Relaxed surfaces of Ba (Im-3m)

Miller indices refer to the conventional cell with roughly a = 5.1 Å. A slab's termination, or an adsorbate's site, needn't be the most stable one. Unless it was free, the lattice is the bulk crystal's, which may come from another functional.

A (110) slab (Ba4), relaxed in r2SCAN:
4
Lattice="4.3883 0 0 -1.4628 4.1373 0 0 0 26.5491" pbc="T T F"
Ba 0 0 7.982
Ba 1.463 2.069 11.465
Ba 0 0 15.084
Ba 1.463 2.069 18.567

A (211) slab (Ba16), relaxed in r2SCAN:
16
Lattice="4.3883 0 0 0 14.3321 0 0 0 32.3493" pbc="T T F"
Ba 4.115 0 8.074
Ba 1.508 3.572 10.009
Ba 1.508 10.76 10.009
Ba 2.864 0 12.048
Ba 3.146 7.166 12.096
Ba 4.375 3.568 14.092
Ba 4.375 10.764 14.092
Ba 1.454 0 16.188
Ba 1.472 7.166 16.162
Ba 2.939 3.598 18.257
Ba 2.939 10.734 18.257
Ba 4.168 0 20.254
Ba 0.061 7.166 20.302
Ba 1.418 3.594 22.34
Ba 1.418 10.738 22.34
Ba 3.199 7.166 24.275

A (310) slab (Ba20), relaxed in r2SCAN:
20
Lattice="5.0672 0 0 0 16.0238 0 0 0 31.8238" pbc="T T F"
Ba 0 0.442 7.979
Ba 2.534 12.964 9.47
Ba 0 4.809 9.567
Ba 0 9.477 11.057
Ba 2.534 1.574 11.261
Ba 0 14.414 12.645
Ba 2.534 6.378 12.859
Ba 2.534 11.251 14.239
Ba 0 3.214 14.309
Ba 0 8.071 15.933
Ba 2.534 15.964 15.891
Ba 2.534 4.798 17.515
Ba 0 12.785 17.584
Ba 0 1.634 18.965
Ba 2.534 9.622 19.179
Ba 0 6.438 20.562
Ba 2.534 14.559 20.767
Ba 2.534 3.203 22.257
Ba 0 11.071 22.354
Ba 2.534 7.57 23.845

A (100) slab (Ba6), relaxed in r2SCAN:
6
Lattice="5.0672 0 0 0 5.0672 0 0 0 28.4679" pbc="T T F"
Ba 0 0 7.882
Ba 2.534 2.534 10.514
Ba 0 0 12.949
Ba 2.534 2.534 15.518
Ba 0 0 17.954
Ba 2.534 2.534 20.586

A (110) slab (Ba4), relaxed in RPBE:
4
Lattice="4.4627 0 0 -1.4876 4.2075 0 0 0 26.7314" pbc="T T F"
Ba 0 0 7.984
Ba 1.488 2.104 11.523
Ba 0 0 15.208
Ba 1.488 2.104 18.747

A (110) slab with H added as an adsorbate (Ba12H), relaxed in RPBE with the first 6 atoms held:
13
Lattice="-5.9503 4.2075 0 -1.4876 -8.415 0 0 0 26.7314" pbc="T T F"
Ba -2.975 -4.207 6.734
Ba -4.463 0 6.734
Ba 0 0 6.734
Ba -5.95 -2.104 10.273
Ba -1.488 -2.104 10.273
Ba -2.975 2.104 10.273
Ba -0.013 0.009 13.826
Ba -2.999 -4.199 14.001
Ba -4.478 0.019 14.001
Ba -6.02 -2.317 17.573
Ba -1.309 -1.967 17.573
Ba -3.115 2.202 17.613
H -5.142 3.636 18.418

A (110) slab with H added as an adsorbate (Ba12H), relaxed in RPBE with the first 6 atoms held:
13
Lattice="-5.9503 4.2075 0 -1.4876 -8.415 0 0 0 26.7314" pbc="T T F"
Ba -2.975 -4.207 6.734
Ba -4.463 0 6.734
Ba 0 0 6.734
Ba -5.95 -2.104 10.273
Ba -1.488 -2.104 10.273
Ba -2.975 2.104 10.273
Ba -2.955 -4.178 13.884
Ba -4.483 -0.029 13.884
Ba 0 0 14.184
H 0 0 16.989
Ba -2.975 2.104 17.371
Ba -5.957 -2.113 17.481
Ba -1.481 -2.094 17.481

A (110) slab with CO added as an adsorbate (Ba12CO), relaxed in RPBE with the first 6 atoms held:
14
Lattice="-5.9503 4.2075 0 -1.4876 -8.415 0 0 0 26.7314" pbc="T T F"
Ba -2.975 -4.207 6.734
Ba -4.463 0 6.734
Ba 0 0 6.734
Ba -5.95 -2.104 10.273
Ba -1.488 -2.104 10.273
Ba -2.975 2.104 10.273
Ba -4.608 0.016 13.931
Ba -0.091 -0.158 14.067
Ba -2.58 -3.967 14.339
O -6.116 1.848 15.483
C -6.173 0.637 16.198
Ba -3.834 2.04 17.162
Ba -6.27 -1.562 17.471
Ba -1.73 -1.88 17.706

A (110) slab with CO added as an adsorbate (Ba12CO), relaxed in RPBE with the first 6 atoms held:
14
Lattice="-5.9503 4.2075 0 -1.4876 -8.415 0 0 0 26.7314" pbc="T T F"
Ba -2.975 -4.207 6.734
Ba -4.463 0 6.734
Ba 0 0 6.734
Ba -5.95 -2.104 10.273
Ba -1.488 -2.104 10.273
Ba -2.975 2.104 10.273
Ba -7.4 -4.214 13.903
Ba -4.432 -0.017 13.903
Ba -3.086 -4.111 14.247
C -3.763 -3.623 16.674
Ba -5.943 -2.089 17.375
Ba -4.522 -5.964 17.644
Ba -1.809 -2.131 17.649
O -3.983 -3.468 18.09
